Relaxed structures from a DFT study of these cases:
- Rh (Fm-3m)
- pseudomorphic Rh on V(100)

They can include metastable forms and reference structures, such as a clean host or a free molecule. Learned potentials proposed many of the starting structures, and made any amorphous part.

Whole layers (RhV10, net moment 0.4 μB), relaxed in r2SCAN+rVV10 with the first 2 atoms held:
11
Lattice="2.9752 0 0 0 2.9752 0 0 0 35.4" pbc="T T F"
V 0 0 2
V 1.488 1.488 3.488
V 0.006 0 4.962
V 1.504 1.488 6.48
V 0.029 0 7.95
V 1.528 1.488 9.433
V 0.045 0 10.932
V 1.529 1.488 12.423
V 0.036 0 13.856
V 1.522 1.488 15.391
Rh 0.035 0 16.684

Whole layers (RhV10), relaxed in PBEsol with the first 2 atoms held:
11
Lattice="2.9587 0 0 0 2.9587 0 0 0 35.2035" pbc="T T F"
V 0 0 1.989
V 1.479 1.479 3.468
V 0 0 4.902
V 1.481 1.479 6.427
V 0.004 0 7.887
V 1.486 1.479 9.361
V 0.007 0 10.852
V 1.486 1.479 12.336
V 0.005 0 13.767
V 1.485 1.479 15.288
Rh 0.005 0 16.594

Whole layers (RhV10), relaxed in rev-vdW-DF2 with the first 2 atoms held:
11
Lattice="2.976 0 0 0 2.976 0 0 0 35.4096" pbc="T T F"
V 0 0 2
V 1.488 1.488 3.489
V 0.001 0 4.933
V 1.494 1.488 6.466
V 0.014 0 7.935
V 1.509 1.488 9.417
V 0.024 0 10.915
V 1.511 1.488 12.409
V 0.021 0 13.848
V 1.508 1.488 15.377
Rh 0.02 0 16.697

Whole layers (RhV10, net moment 0.4 μB), relaxed in RPBE with the first 2 atoms held:
11
Lattice="3.0213 0 0 0 3.0213 0 0 0 35.9483" pbc="T T F"
V 0 0 2.031
V 1.511 1.511 3.542
V 0.001 0 5.016
V 1.514 1.51 6.564
V 0.006 0 8.057
V 1.52 1.51 9.563
V 0.011 0 11.085
V 1.524 1.51 12.6
V 0.014 0 14.055
V 1.526 1.51 15.611
Rh 0.015 0 16.931

Whole layers (Rh2V10, net moment 1.5 μB), relaxed in r2SCAN+rVV10 with the first 2 atoms held:
12
Lattice="2.9752 0 0 0 2.9752 0 0 0 35.4" pbc="T T F"
V 0 0 2
V 1.488 1.488 3.488
V 0.005 0 4.963
V 1.5 1.488 6.481
V 0.02 0 7.951
V 1.514 1.488 9.436
V 0.031 0 10.933
V 1.522 1.488 12.424
V 0.036 0 13.888
V 1.524 1.488 15.359
Rh 0.037 0 16.762
Rh 1.525 1.488 18.426

Whole layers (Rh2V10, net moment 0.9 μB), relaxed in PBEsol with the first 2 atoms held:
12
Lattice="2.9587 0 0 0 2.9587 0 0 0 35.2035" pbc="T T F"
V 0 0 1.989
V 1.479 1.479 3.468
V 0.001 0 4.903
V 1.483 1.479 6.427
V 0.008 0 7.885
V 1.492 1.48 9.363
V 0.016 0 10.853
V 1.497 1.48 12.331
V 0.018 0 13.793
V 1.498 1.48 15.255
Rh 0.018 0 16.63
Rh 1.498 1.48 18.283

Whole layers (Rh2V10, net moment 1 μB), relaxed in rev-vdW-DF2 with the first 2 atoms held:
12
Lattice="2.976 0 0 0 2.976 0 0 0 35.4096" pbc="T T F"
V 0 0 2
V 1.488 1.488 3.489
V 0 0 4.933
V 1.49 1.488 6.466
V 0.004 0 7.933
V 1.496 1.488 9.419
V 0.01 0 10.916
V 1.499 1.488 12.405
V 0.011 0 13.873
V 1.498 1.488 15.347
Rh 0.01 0 16.732
Rh 1.497 1.488 18.431

Whole layers (Rh2V10, net moment 0.9 μB), relaxed in RPBE with the first 2 atoms held:
12
Lattice="3.0213 0 0 0 3.0213 0 0 0 35.9483" pbc="T T F"
V 0 0 2.031
V 1.511 1.511 3.542
V 3.019 0 5.016
V 1.506 1.51 6.564
V 3.015 0 8.056
V 1.503 1.51 9.565
V 3.012 0 11.086
V 1.5 1.51 12.598
V 3.01 0 14.078
V 1.499 1.51 15.584
Rh 3.009 0 16.966
Rh 1.499 1.51 18.675

Whole layers (Rh3V10, net moment 3.3 μB), relaxed in r2SCAN+rVV10 with the first 2 atoms held:
13
Lattice="2.9752 0 0 0 2.9752 0 0 0 35.4" pbc="T T F"
V 0 0 2
V 1.488 1.488 3.488
V 0.002 0 4.961
V 1.492 1.488 6.48
V 0.008 0 7.953
V 1.498 1.488 9.432
V 0.012 0 10.932
V 1.5 1.488 12.426
V 0.011 0 13.868
V 1.496 1.488 15.382
Rh 0.008 0 16.733
Rh 1.494 1.488 18.631
Rh 0.006 0 20.139

Whole layers (Rh3V10), relaxed in PBEsol with the first 2 atoms held:
13
Lattice="2.9587 0 0 0 2.9587 0 0 0 35.2035" pbc="T T F"
V 0 0 1.989
V 1.479 1.479 3.468
V 0 0 4.902
V 1.478 1.479 6.426
V 2.957 0 7.89
V 1.477 1.479 9.359
V 2.956 0 10.851
V 1.475 1.479 12.342
V 2.953 0 13.775
V 1.473 1.479 15.285
Rh 2.953 0 16.641
Rh 1.474 1.479 18.531
Rh 2.953 0 20.001

Whole layers (Rh3V10), relaxed in rev-vdW-DF2 with the first 2 atoms held:
13
Lattice="2.976 0 0 0 2.976 0 0 0 35.4096" pbc="T T F"
V 0 0 2.001
V 1.488 1.488 3.489
V 0 0 4.932
V 1.49 1.488 6.465
V 0.004 0 7.938
V 1.495 1.488 9.416
V 0.008 0 10.916
V 1.497 1.488 12.416
V 0.009 0 13.857
V 1.497 1.488 15.377
Rh 0.009 0 16.742
Rh 1.498 1.488 18.659
Rh 0.01 0 20.155

Whole layers (Rh3V10, net moment 2 μB), relaxed in RPBE with the first 2 atoms held:
13
Lattice="3.0213 0 0 0 3.0213 0 0 0 35.9483" pbc="T T F"
V 0 0 2.031
V 1.511 1.511 3.542
V 3.02 0 5.016
V 1.508 1.511 6.564
V 3.018 0 8.059
V 1.506 1.511 9.562
V 3.016 0 11.085
V 1.505 1.511 12.604
V 3.015 0 14.063
V 1.504 1.511 15.614
Rh 3.015 0 16.971
Rh 1.504 1.511 18.921
Rh 3.015 0 20.429

Whole layers (RhV10, net moment 2.8 μB), relaxed in r2SCAN+rVV10 with the first 2 atoms held:
11
Lattice="2.9752 0 0 0 2.9752 0 0 0 35.4" pbc="T T F"
V 0 0 2
V 1.488 1.488 3.488
V 2.975 0 4.961
V 1.486 1.488 6.481
V 2.973 0 7.949
V 1.484 1.488 9.426
V 2.971 0 10.948
V 1.484 1.488 12.413
V 2.971 0 13.835
Rh 1.484 1.488 15.393
V 2.971 0 16.988

Whole layers (RhV10, net moment 2.3 μB), relaxed in PBEsol with the first 2 atoms held:
11
Lattice="2.9587 0 0 0 2.9587 0 0 0 35.2035" pbc="T T F"
V 0 0 1.989
V 1.479 1.479 3.468
V 0 0 4.902
V 1.479 1.479 6.427
V 2.958 0 7.889
V 1.479 1.479 9.352
V 2.958 0 10.87
V 1.479 1.479 12.331
V 2.958 0 13.712
Rh 1.478 1.479 15.326
V 2.958 0 16.817

Whole layers (RhV10, net moment 2.4 μB), relaxed in rev-vdW-DF2 with the first 2 atoms held:
11
Lattice="2.976 0 0 0 2.976 0 0 0 35.4096" pbc="T T F"
V 0 0 2
V 1.488 1.488 3.489
V 0.001 0 4.932
V 1.49 1.488 6.465
V 0.002 0 7.936
V 1.49 1.488 9.408
V 0.003 0 10.933
V 1.491 1.488 12.404
V 0.003 0 13.794
Rh 1.491 1.488 15.417
V 0.003 0 16.934

Whole layers (RhV10, net moment 2.1 μB), relaxed in RPBE with the first 2 atoms held:
11
Lattice="3.0213 0 0 0 3.0213 0 0 0 35.9483" pbc="T T F"
V 0 0 2.031
V 1.511 1.511 3.542
V 3.019 0 5.015
V 1.504 1.511 6.564
V 3.01 0 8.056
V 1.496 1.511 9.554
V 3.004 0 11.1
V 1.492 1.511 12.591
V 3.001 0 14.012
Rh 1.49 1.511 15.635
V 3.001 0 17.179
